Relaxed surfaces of Cs3O (P63/mcm)

Miller indices refer to the conventional cell with roughly a = 8.7 Å, c = 7.5 Å. A slab's termination, or an adsorbate's site, needn't be the most stable one. Unless it was free, the lattice is the bulk crystal's, which may come from another functional.

A (10-10) slab (12 Cs and 4 O atoms), relaxed in r2SCAN:
16
Lattice="7.3724 0 0 0 8.802 0 0 0 27.7673" pbc="T T F"
Cs 5.529 3.328 8.043
Cs 1.843 5.474 8.043
O 0 4.401 9.878
O 3.686 4.401 9.878
Cs 1.843 2.214 9.974
Cs 5.529 6.588 9.974
Cs 5.529 3.305 11.807
Cs 1.843 5.497 11.807
Cs 1.843 1.096 15.96
Cs 5.529 7.706 15.96
Cs 5.529 2.187 17.793
Cs 1.843 6.615 17.793
O 0 0 17.89
O 3.686 0 17.89
Cs 1.843 1.073 19.724
Cs 5.529 7.729 19.724

A (10-10) slab with H added as an adsorbate (12 Cs, 1 H and 4 O atoms), relaxed in r2SCAN with the first 8 atoms held:
17
Lattice="7.3724 0 0 0 8.802 0 0 0 27.7673" pbc="T T F"
Cs 5.529 3.328 6.793
Cs 1.843 5.474 6.793
O 0 4.401 8.628
O 3.686 4.401 8.628
Cs 1.843 2.214 8.724
Cs 5.529 6.588 8.724
Cs 5.529 3.305 10.557
Cs 1.843 5.497 10.557
Cs 5.519 8.218 14.609
Cs 1.884 1.497 15.209
Cs 1.824 6.54 16.268
O 7.363 8.702 16.768
O 3.74 8.753 16.796
Cs 5.688 2.181 17.165
H 1.345 3.573 17.59
Cs 5.542 7.252 18.194
Cs 1.864 0.76 18.725

A (10-10) slab with H added as an adsorbate (12 Cs, 1 H and 4 O atoms), relaxed in r2SCAN with the first 8 atoms held:
17
Lattice="7.3724 0 0 0 8.802 0 0 0 27.7673" pbc="T T F"
Cs 5.529 3.328 6.793
Cs 1.843 5.474 6.793
O 0 4.401 8.628
O 3.686 4.401 8.628
Cs 1.843 2.214 8.724
Cs 5.529 6.588 8.724
Cs 5.529 3.305 10.557
Cs 1.843 5.497 10.557
Cs 1.843 8.242 14.614
Cs 5.529 1.492 15.225
Cs 5.529 6.529 16.241
O 0.048 8.711 16.792
O 3.638 8.711 16.792
Cs 1.843 2.131 17.231
H 5.529 3.529 17.565
Cs 1.843 7.189 18.179
Cs 5.529 0.709 18.734

A (10-10) slab with H added as an adsorbate (12 Cs, 1 H and 4 O atoms), relaxed in r2SCAN with the first 8 atoms held:
17
Lattice="7.3724 0 0 0 8.802 0 0 0 27.7673" pbc="T T F"
Cs 5.529 3.328 6.793
Cs 1.843 5.474 6.793
O 0 4.401 8.628
O 3.686 4.401 8.628
Cs 1.843 2.214 8.724
Cs 5.529 6.588 8.724
Cs 5.529 3.305 10.557
Cs 1.843 5.497 10.557
Cs 1.676 0.447 14.638
Cs 5.393 7.191 15.384
Cs 5.393 2.122 16.093
O 3.516 8.755 16.774
O 7.252 8.793 16.809
Cs 1.7 6.799 17.46
Cs 1.837 1.796 18.172
H 4.788 2.825 18.901
Cs 5.39 8.666 18.93

A (10-10) slab (12 Cs and 4 O atoms), relaxed in r2SCAN with the first 8 atoms held:
16
Lattice="7.3724 0 0 0 8.802 0 0 0 27.7673" pbc="T T F"
Cs 5.529 3.328 6.793
Cs 1.843 5.474 6.793
O 0 4.401 8.628
O 3.686 4.401 8.628
Cs 1.843 2.214 8.724
Cs 5.529 6.588 8.724
Cs 5.529 3.305 10.557
Cs 1.843 5.497 10.557
Cs 5.56 8.094 14.577
Cs 1.873 1.43 15.02
Cs 1.876 6.644 16.162
O 0.033 8.772 16.691
O 3.72 8.774 16.694
Cs 5.558 2.111 17.084
Cs 5.562 7.312 18.257
Cs 1.874 0.653 18.699

A (10-10) slab with CO added as an adsorbate (1 C, 12 Cs and 5 O atoms), relaxed in r2SCAN with the first 8 atoms held:
18
Lattice="7.3724 0 0 0 8.802 0 0 0 27.7673" pbc="T T F"
Cs 5.529 3.328 6.793
Cs 1.843 5.474 6.793
O 0 4.401 8.628
O 3.686 4.401 8.628
Cs 1.843 2.214 8.724
Cs 5.529 6.588 8.724
Cs 5.529 3.305 10.557
Cs 1.843 5.497 10.557
Cs 5.549 7.731 14.607
Cs 1.867 1.093 14.726
Cs 1.867 6.52 16.381
O 0.032 8.689 16.57
O 3.698 8.697 16.582
Cs 5.555 2.087 16.677
Cs 5.555 7.532 18.364
Cs 1.851 0.887 18.479
C 5.872 1.781 20.15
O 5.826 2.017 21.272

A (10-10) slab (12 Cs and 4 O atoms), relaxed in r2SCAN with the first 8 atoms held:
16
Lattice="7.3724 0 0 0 8.802 0 0 0 27.7673" pbc="T T F"
Cs 5.529 3.328 6.793
Cs 1.843 5.474 6.793
O 0 4.401 8.628
O 3.686 4.401 8.628
Cs 1.843 2.214 8.724
Cs 5.529 6.588 8.724
Cs 5.529 3.305 10.557
Cs 1.843 5.497 10.557
Cs 5.404 8.723 14.371
Cs 1.708 1.868 15.32
Cs 1.71 6.916 15.52
O 3.552 0.037 16.574
O 7.236 0.04 16.579
Cs 5.385 1.992 17.508
Cs 5.389 7.002 17.706
Cs 1.697 0.17 18.673
